Relaxed structures: Fm-3m MgS(100) on Fd-3m La2Zr2O7(110)

6 cells of MgS(100) on 1 of La2Zr2O7(110), with [011] along [1-10]; the film is strained by +4.1% and −1.9% in the plane and −0.5% along its normal. The learned potential PET-MAD placed the film on the substrate, for up to three pairs of terminations. DFT then relaxed up to 6 Å on each side of the interface, with the rest of the substrate held and the rest of the film rigid, and the same atoms of each slab alone.

The interface (20 La, 42 Mg, 70 O, 42 S and 20 Zr atoms), relaxed in r2SCAN+rVV10:
194
Lattice="7.6252 0 0 0 10.7837 0 0 0 50.4" pbc="T T F"
O 1.7 8.136 6.783
O 5.925 8.134 6.788
La 3.809 9.623 7.011
Zr 0 9.255 7.108
O 1.493 0.008 7.335
O 6.132 0.007 7.334
O 3.814 0.68 8.656
La 1.927 6.744 8.788
La 5.697 6.744 8.783
O 3.81 8.34 8.822
O 0 2.134 8.877
O 3.813 5.228 8.866
O 0 5.549 8.935
O 0.003 8.571 8.941
Zr 1.81 1.202 8.951
Zr 5.815 1.199 8.951
O 2.254 2.711 10.328
O 5.368 2.712 10.324
O 1.597 10.747 10.474
O 6.027 10.748 10.475
Zr 3.811 4.118 10.634
La 7.624 4.053 10.629
La 3.812 9.314 10.864
Zr 0 9.361 10.854
O 2.242 5.39 11.138
O 5.381 5.387 11.143
O 1.597 8.108 11.116
O 6.028 8.105 11.112
O 3.813 0 12.674
La 1.906 1.348 12.674
La 5.719 1.348 12.674
O 0 2.696 12.674
O 3.813 3.158 12.674
O 0 5.854 12.674
Zr 1.906 6.74 12.674
Zr 5.719 6.74 12.674
O 3.813 7.626 12.674
O 0 10.322 12.674
O 2.233 5.392 14.253
O 5.392 5.392 14.253
O 1.579 8.088 14.253
O 6.046 8.088 14.253
La 0 4.044 14.58
Zr 3.813 4.044 14.58
Zr 0 9.436 14.58
La 3.813 9.436 14.58
O 1.579 0 14.907
O 6.046 0 14.907
O 2.233 2.696 14.907
O 5.392 2.696 14.907
O 3.813 0.462 16.486
Zr 1.906 1.348 16.486
Zr 5.719 1.348 16.486
O 0 2.234 16.486
O 3.813 4.93 16.486
O 0 5.392 16.486
La 1.906 6.74 16.486
La 5.719 6.74 16.486
O 3.813 8.088 16.486
O 0 8.55 16.486
O 1.579 0 18.066
O 6.046 0 18.066
O 2.233 2.696 18.066
O 5.392 2.696 18.066
La 0 4.044 18.392
Zr 3.813 4.044 18.392
Zr 0 9.436 18.392
La 3.813 9.436 18.392
O 2.233 5.392 18.719
O 5.392 5.392 18.719
O 1.579 8.088 18.719
O 6.046 8.088 18.719
O 3.813 0 20.299
La 1.906 1.348 20.299
La 5.719 1.348 20.299
O 0 2.696 20.299
O 3.813 3.158 20.299
O 0 5.854 20.299
Zr 1.906 6.74 20.299
Zr 5.719 6.74 20.299
O 3.813 7.626 20.299
O 0 10.322 20.299
O 1.589 8.11 21.846
O 6.033 8.108 21.85
O 2.233 5.39 21.852
O 5.391 5.39 21.851
La 3.81 9.312 22.114
Zr 7.624 9.353 22.151
La 0 4.07 22.309
Zr 3.812 4.126 22.324
O 2.246 2.72 22.64
O 5.377 2.72 22.638
O 1.573 10.765 22.556
O 6.049 10.765 22.555
Zr 1.827 1.273 24.024
Zr 5.795 1.273 24.023
O -0.001 5.491 24.05
O 3.809 8.121 24.027
O 3.811 0.623 24.142
O 7.624 2.136 24.08
O 3.813 5.125 24.114
O 7.624 8.603 24.062
La 1.937 6.655 24.233
La 5.689 6.661 24.222
O 1.552 0.17 25.812
O 6.067 0.17 25.812
La 3.81 9.628 25.778
Zr 7.622 9.371 25.91
O 1.714 8.182 26.165
O 5.905 8.182 26.163
S 3.807 2.396 27.868
Mg 1.8 0.703 27.961
Mg 5.816 0.703 27.962
S 3.807 5.967 27.977
S 7.62 2.481 28.057
S 7.62 5.938 28.077
Mg 1.889 7.718 28.122
Mg 5.727 7.718 28.12
Mg 1.913 4.202 28.268
Mg 5.701 4.202 28.268
S 7.621 9.648 28.41
S 3.808 9.659 28.437
S 1.895 0.647 30.736
S 5.719 0.647 30.736
Mg 3.807 2.361 30.694
Mg 7.62 2.388 30.7
S 1.928 4.197 30.744
S 5.685 4.197 30.744
Mg 3.807 6.024 30.702
Mg 7.619 6.009 30.695
S 1.899 7.778 30.736
S 5.715 7.778 30.735
Mg 3.807 9.625 30.853
Mg 7.619 9.616 30.854
Mg 1.9 0.614 33.331
Mg 5.713 0.614 33.331
S 3.807 2.412 33.331
S 7.619 2.412 33.331
Mg 1.9 4.209 33.331
Mg 5.713 4.209 33.331
S 3.807 6.006 33.331
S 7.619 6.006 33.331
Mg 1.9 7.803 33.331
Mg 5.713 7.803 33.331
S 3.807 9.601 33.331
S 7.619 9.601 33.331
S 1.9 0.614 35.909
S 5.713 0.614 35.909
Mg 3.807 2.412 35.909
Mg 7.619 2.412 35.909
S 1.9 4.209 35.909
S 5.713 4.209 35.909
Mg 3.807 6.006 35.909
Mg 7.619 6.006 35.909
S 1.9 7.803 35.909
S 5.713 7.803 35.909
Mg 3.807 9.601 35.909
Mg 7.619 9.601 35.909
Mg 1.9 0.614 38.486
Mg 5.713 0.614 38.486
S 3.807 2.412 38.486
S 7.619 2.412 38.486
Mg 1.9 4.209 38.486
Mg 5.713 4.209 38.486
S 3.807 6.006 38.486
S 7.619 6.006 38.486
Mg 1.9 7.803 38.486
Mg 5.713 7.803 38.486
S 3.807 9.601 38.486
S 7.619 9.601 38.486
S 1.9 0.611 41.032
S 5.712 0.611 41.032
S 1.9 4.206 41.032
S 5.712 4.206 41.032
S 1.9 7.8 41.032
S 5.712 7.8 41.032
Mg 3.808 2.411 41.109
Mg 7.62 2.411 41.109
Mg 3.808 6.005 41.109
Mg 7.62 6.005 41.109
Mg 3.808 9.6 41.109
Mg 7.62 9.6 41.109
Mg 1.898 0.613 43.525
Mg 5.711 0.613 43.525
Mg 1.898 4.208 43.525
Mg 5.711 4.208 43.525
Mg 1.898 7.802 43.525
Mg 5.711 7.802 43.525
S 3.806 2.408 43.704
S 7.618 2.408 43.704
S 3.806 6.003 43.704
S 7.618 6.003 43.704
S 3.806 9.597 43.704
S 7.618 9.597 43.704

The strained slab of Fm-3m MgS(100) alone (42 Mg and 42 S atoms), relaxed in r2SCAN+rVV10:
84
Lattice="7.6252 0 0 0 10.7837 0 0 0 28.8" pbc="T T F"
S 3.792 2.398 6.588
S 7.605 2.398 6.588
S 3.792 5.992 6.588
S 7.605 5.992 6.588
S 3.792 9.587 6.588
S 7.605 9.587 6.588
Mg 1.885 0.601 6.772
Mg 5.698 0.601 6.772
Mg 1.885 4.196 6.772
Mg 5.698 4.196 6.772
Mg 1.885 7.79 6.772
Mg 5.698 7.79 6.772
Mg 3.793 2.4 9.199
Mg 7.606 2.4 9.199
Mg 3.793 5.994 9.199
Mg 7.606 5.994 9.199
Mg 3.793 9.589 9.199
Mg 7.606 9.589 9.199
S 1.887 0.602 9.262
S 5.7 0.602 9.262
S 1.887 4.197 9.262
S 5.7 4.197 9.262
S 1.887 7.791 9.262
S 5.7 7.791 9.262
Mg 1.888 0.606 11.822
Mg 5.701 0.606 11.822
S 3.794 2.403 11.822
S 7.607 2.403 11.822
Mg 1.888 4.2 11.822
Mg 5.701 4.2 11.822
S 3.794 5.998 11.822
S 7.607 5.998 11.822
Mg 1.888 7.795 11.822
Mg 5.701 7.795 11.822
S 3.794 9.592 11.822
S 7.607 9.592 11.822
S 1.888 0.606 14.4
S 5.701 0.606 14.4
Mg 3.794 2.403 14.4
Mg 7.607 2.403 14.4
S 1.888 4.2 14.4
S 5.701 4.2 14.4
Mg 3.794 5.998 14.4
Mg 7.607 5.998 14.4
S 1.888 7.795 14.4
S 5.701 7.795 14.4
Mg 3.794 9.592 14.4
Mg 7.607 9.592 14.4
Mg 1.888 0.606 16.977
Mg 5.701 0.606 16.977
S 3.794 2.403 16.977
S 7.607 2.403 16.977
Mg 1.888 4.2 16.977
Mg 5.701 4.2 16.977
S 3.794 5.998 16.977
S 7.607 5.998 16.977
Mg 1.888 7.795 16.977
Mg 5.701 7.795 16.977
S 3.794 9.592 16.977
S 7.607 9.592 16.977
S 1.887 0.603 19.524
S 5.7 0.603 19.524
S 1.887 4.197 19.524
S 5.7 4.197 19.524
S 1.887 7.792 19.524
S 5.7 7.792 19.524
Mg 3.796 2.402 19.6
Mg 7.608 2.402 19.6
Mg 3.796 5.997 19.6
Mg 7.608 5.997 19.6
Mg 3.796 9.591 19.6
Mg 7.608 9.591 19.6
Mg 1.886 0.605 22.016
Mg 5.699 0.605 22.016
Mg 1.886 4.199 22.016
Mg 5.699 4.199 22.016
Mg 1.886 7.794 22.016
Mg 5.699 7.794 22.016
S 3.793 2.4 22.196
S 7.606 2.4 22.196
S 3.793 5.994 22.196
S 7.606 5.994 22.196
S 3.793 9.589 22.196
S 7.606 9.589 22.196
